Relaxed structures from a DFT study of the aqueous equilibrium [Mn(H2O)6]²⁺ + CH2N5⁻ ⇌ [Mn(CH2N5)(H2O)5]⁺ + H2O; ligand, in any protonation state: 5-aminotetrazolate

They can include metastable forms and fragments. Learned potentials proposed many of the starting structures.

A dissolved species (1 C, 12 H, 1 Mn, 5 N and 5 O atoms, charge +1, sextet), relaxed in B3LYP-D4 in a continuum of water:
24
pbc="F F F"
Mn 0.001 -0.574 -0.546
N -0.731 1.334 2.47
C -0.056 2.004 1.447
N 0.113 1.481 0.225
N 0.821 2.398 -0.46
N 1.079 3.406 0.321
N 0.538 3.196 1.534
H -1.731 1.244 2.274
H -0.615 1.802 3.369
O -0.066 -2.563 -1.516
O -2.198 -0.494 -0.917
O 2.193 -0.94 -0.251
O 0.519 0.493 -2.456
O -0.233 -1.27 1.553
H 0.612 -3.213 -1.269
H -0.907 -3.047 -1.516
H -2.745 -1.14 -0.441
H -2.486 -0.547 -1.843
H 2.737 -1.05 -1.048
H 2.438 -1.677 0.332
H 0.838 1.364 -2.126
H 1.238 0.131 -2.998
H -0.391 -0.465 2.114
H -0.966 -1.875 1.746

A dissolved species (1 C, 14 H, 1 Mn, 5 N and 6 O atoms, charge +1, sextet), relaxed in B3LYP-D4 in a continuum of water:
27
pbc="F F F"
Mn 0.439 0.534 -0.386
N -1.8 -2.087 0.714
C -1.24 -1.299 1.703
N -0.316 -0.354 1.464
N -0.088 0.225 2.662
N -0.84 -0.334 3.559
N -1.582 -1.306 2.996
H -1.109 -2.457 0.058
H -2.407 -2.819 1.079
O 1.448 1.987 1.264
O -0.734 2.5 -0.381
O 0.453 -1.635 -1.289
O 2.681 0.028 -0.375
O 0.969 1.288 -2.407
O -1.829 0.101 -1.158
H 1.063 1.552 2.063
H 2.407 1.876 1.347
H -1.676 2.276 -0.449
H -0.636 3.013 0.436
H -0.051 -1.748 -2.11
H 1.307 -2.066 -1.452
H 3.003 -0.403 0.432
H 3.02 -0.514 -1.105
H 0.304 1.845 -2.842
H 1.241 0.637 -3.073
H -2.137 -0.686 -0.658
H -1.889 -0.154 -2.092

A dissolved species (1 C, 10 H, 1 Mn, 5 N and 4 O atoms, charge +1, sextet), relaxed in B3LYP-D4 in a continuum of water:
21
pbc="F F F"
Mn -0.597 -0.202 0.65
N 1.564 -0.541 -2.218
C 1.582 0.681 -1.547
N 0.935 0.888 -0.389
N 1.164 2.18 -0.077
N 1.889 2.717 -1.01
N 2.177 1.803 -1.955
H 2.033 -1.28 -1.688
H 1.991 -0.473 -3.142
O -0.925 -1.356 -1.189
O 0.069 -1.801 1.905
O -2.729 0.108 0.757
O -0.343 1.428 2.132
H -0.146 -1.225 -1.789
H -1.057 -2.315 -1.12
H -0.21 -2.711 1.71
H 0.015 -1.704 2.87
H -3.129 0.372 1.602
H -3.324 -0.558 0.374
H -1.127 1.876 2.487
H 0.167 2.11 1.639

A dissolved species (1 C, 12 H, 1 Mn, 5 N and 5 O atoms, charge +1, sextet), relaxed in B3LYP-D4 in a continuum of water:
24
pbc="F F F"
Mn -0.709 -0.416 -0.907
N 2.784 1.028 3.104
C 1.601 0.829 2.436
N 1.504 0.407 1.166
N 0.182 0.295 0.965
N -0.48 0.624 2.039
N 0.382 0.97 2.996
H 2.723 1.644 3.911
H 3.588 1.223 2.512
O -1.652 -1.02 -2.795
O -2.584 -0.199 0.327
O 1.48 -0.628 -1.415
O -0.903 1.638 -1.751
O -0.701 -2.59 -0.42
H -1.618 -0.421 -3.559
H -1.451 -1.904 -3.143
H -2.262 0.195 1.167
H -3.266 0.405 -0.006
H 1.813 -0.11 -2.164
H 1.907 -0.245 -0.611
H -0.709 1.762 -2.694
H -0.406 2.334 -1.291
H 0.143 -2.943 -0.093
H -1.366 -2.878 0.227

A dissolved species (1 C, 12 H, 1 Mn, 5 N and 5 O atoms, charge +1, sextet), relaxed in B3LYP-D4 in a continuum of water:
24
pbc="F F F"
Mn -0.739 0.352 0.067
N 2.642 -0.697 0.91
C 2.205 -0.96 -0.388
N 1.057 -0.474 -0.883
N 0.97 -0.971 -2.132
N 2 -1.73 -2.361
N 2.807 -1.746 -1.284
H 3.461 -1.254 1.156
H 2.861 0.293 1.052
O 0.082 -0.327 2.027
O -1.877 -1.574 0.123
O 0.125 2.406 0.17
O -2.52 1.351 0.913
O -1.373 0.517 -2.089
H 0.082 0.324 2.746
H 1.034 -0.566 1.882
H -2.192 -1.885 0.987
H -2.631 -1.671 -0.48
H 1.076 2.468 -0.019
H -0.006 2.91 0.99
H -2.726 2.253 0.619
H -3.359 0.865 0.869
H -0.726 -0.072 -2.54
H -2.252 0.188 -2.334

A dissolved species (1 C, 12 H, 1 Mn, 5 N and 5 O atoms, charge +1, sextet), relaxed in B3LYP-D4 in a continuum of water:
24
pbc="F F F"
Mn -0.735 0.209 0.033
N 2.621 -0.822 0.696
C 2.277 -0.705 -0.639
N 1.109 -0.194 -1.056
N 1.106 -0.358 -2.397
N 2.212 -0.937 -2.754
N 2.983 -1.169 -1.675
H 3.574 -1.153 0.839
H 2.438 0.02 1.244
O -0.155 -1.634 1.201
O -2.736 -0.075 0.93
O 0.186 1.35 1.721
O -1.174 2.261 -0.721
O -1.67 -0.435 -1.925
H -0.506 -1.726 2.1
H 0.823 -1.655 1.295
H -2.779 -0.156 1.897
H -3.408 0.586 0.697
H 0.229 0.904 2.582
H -0.143 2.245 1.906
H -1.823 2.322 -1.44
H -1.434 2.941 -0.078
H -0.888 -0.519 -2.515
H -2.107 -1.301 -1.943

A dissolved species (1 C, 12 H, 1 Mn, 5 N and 5 O atoms, charge +1, sextet), relaxed in B3LYP-D4 in a continuum of water:
24
pbc="F F F"
Mn 0.645 1.012 -0.244
N -2.267 -3.611 0.499
C -1.415 -2.567 0.765
N -1.139 -1.572 -0.091
N -0.223 -0.835 0.557
N 0.038 -1.346 1.728
N -0.695 -2.447 1.899
H -2.632 -4.086 1.321
H -2.977 -3.422 -0.203
O -0.865 0.561 -1.86
O -0.838 2.43 0.631
O 2.309 -0.057 -1.274
O 1.754 0.91 1.716
O 1.599 2.811 -1.063
H -1.207 -0.319 -1.572
H -0.527 0.433 -2.76
H -1.769 2.231 0.437
H -0.797 2.54 1.595
H 2.211 -1.02 -1.347
H 2.554 0.245 -2.164
H 1.656 1.655 2.33
H 1.352 0.136 2.167
H 1.041 3.585 -1.238
H 2.191 2.733 -1.828

A dissolved species (1 C, 10 H, 1 Mn, 5 N and 4 O atoms, charge +1, sextet), relaxed in B3LYP-D4 in a continuum of water:
21
pbc="F F F"
Mn -0.156 -0.777 -0.646
N -1.408 1.127 2.063
C -0.212 1.495 1.62
N 0.577 2.501 2.061
N 1.714 2.535 1.326
N 1.627 1.591 0.473
N 0.463 0.917 0.608
H -1.835 1.595 2.856
H -1.834 0.297 1.601
O 1.787 -0.253 -1.705
O 0.717 -2.779 -0.464
O -1.072 -0.387 -2.594
O -1.813 -1.055 0.464
H 0.415 3.168 2.816
H 2.229 0.437 -1.172
H 2.443 -0.961 -1.814
H 0.12 -3.514 -0.247
H 1.305 -3.111 -1.162
H -1.956 -0.745 -2.778
H -0.548 -0.545 -3.397
H -2.564 -1.536 0.089

A dissolved species with 12 outer waters (1 C, 36 H, 1 Mn, 5 N and 17 O atoms, charge +1, sextet), relaxed in B3LYP-D4 in a continuum of water:
60
pbc="F F F"
Mn -0.211 -0.152 -0.422
N 2.958 1.07 3.851
C 1.766 0.879 3.189
N 1.605 1.003 1.867
N 0.343 0.596 1.643
N -0.22 0.258 2.764
N 0.642 0.424 3.767
H 2.86 1.273 4.845
H 3.596 1.717 3.39
O -0.408 -0.841 -2.494
O -2.393 -0.198 -0.137
O 2.042 -0.205 -0.683
O -0.186 1.971 -1.182
O -0.106 -2.255 0.325
H -1.072 -0.356 -3.043
H -0.631 -1.8 -2.525
H -2.688 -0.25 0.803
H -2.801 0.608 -0.529
H 2.328 0.134 -1.575
H 2.383 0.419 -0.015
H 0.067 2.047 -2.135
H 0.468 2.531 -0.689
H 0.793 -2.446 0.696
H -0.776 -2.567 0.99
O 0.345 2.028 -3.866
H -0.535 1.625 -4.073
H 0.365 2.888 -4.313
O -2.899 2.091 -1.552
H -3.419 2.886 -1.362
H -1.962 2.31 -1.338
O -2.81 -0.562 2.532
H -1.903 -0.215 2.766
H -3.44 -0.154 3.144
O -2.066 0.8 -3.881
H -2.561 1.279 -3.181
H -2.714 0.531 -4.575
O -2.036 -3.121 2.005
H -2.423 -2.269 2.318
H -1.695 -3.554 2.803
O -0.703 -3.528 -2.051
H -0.492 -3.224 -1.136
H -1.604 -3.881 -1.997
O 3.733 -1.699 3.339
H 4.691 -1.834 3.287
H 3.622 -0.751 3.578
O 1.698 3.32 0.26
H 1.87 2.548 0.85
H 2.514 3.433 -0.252
O 2.639 0.638 -3.163
H 3.384 1.254 -3.236
H 1.854 1.144 -3.477
O 0.024 -0.167 6.423
H 0.255 0.023 5.476
H 0.308 -1.081 6.566
O 2.523 -2.481 0.944
H 2.924 -2.165 1.788
H 2.603 -1.73 0.323
O -3.761 -0.004 -5.89
H -4.491 0.61 -6.069
H -4.198 -0.848 -5.691

A dissolved species with 12 outer waters (1 C, 36 H, 1 Mn, 5 N and 17 O atoms, charge +1, sextet), relaxed in B3LYP-D4 in a continuum of water:
60
pbc="F F F"
Mn 0.301 0.024 -0.234
N -0.191 2.42 2.506
C 0.434 2.86 1.352
N 0.355 2.194 0.185
N 1.103 2.904 -0.676
N 1.62 3.919 -0.056
N 1.22 3.934 1.229
H -1.19 2.219 2.361
H -0.048 3.045 3.298
O 0.191 -2.025 -1.074
O -1.935 -0.156 -0.271
O 2.531 -0.192 -0.158
O 0.528 0.818 -2.361
O 0.298 -0.318 1.985
H 1.063 -2.449 -1.224
H -0.386 -2.596 -0.517
H -2.148 -1.102 -0.091
H -2.199 0.017 -1.215
H 2.774 -1.015 -0.644
H 2.845 -0.322 0.772
H 0.857 1.723 -2.158
H 1.244 0.393 -2.895
H 0.133 0.554 2.419
H -0.354 -0.958 2.377
O -2.183 0.325 -2.924
H -2.046 -0.609 -3.209
H -1.264 0.666 -2.88
O 2.745 -0.229 -3.571
H 2.931 -0.154 -4.519
H 3.34 0.421 -3.113
O 2.794 -2.345 -1.837
H 3.533 -2.967 -1.908
H 2.862 -1.732 -2.609
O -1.511 -2.057 2.972
H -2.29 -1.506 3.278
H -1.253 -2.614 3.722
O 3.996 4.146 -1.536
H 3.828 4.647 -2.349
H 3.173 4.25 -0.998
O -1.414 -2.309 -3.371
H -0.773 -2.232 -2.629
H -0.869 -2.423 -4.164
O -3.538 -0.455 3.612
H -3.382 0.265 2.956
H -4.387 -0.874 3.344
O -2.886 1.458 1.733
H -2.602 0.917 0.956
H -3.586 2.04 1.404
O -5.939 -1.702 2.909
H -5.792 -2.618 2.626
H -6.365 -1.28 2.146
O 4.149 1.355 -1.88
H 4.06 2.333 -1.802
H 3.606 0.978 -1.155
O 2.992 -0.52 2.504
H 2.008 -0.573 2.511
H 3.3 -1.402 2.762
O -1.91 -2.839 0.419
H -2.559 -3.547 0.296
H -1.813 -2.709 1.395
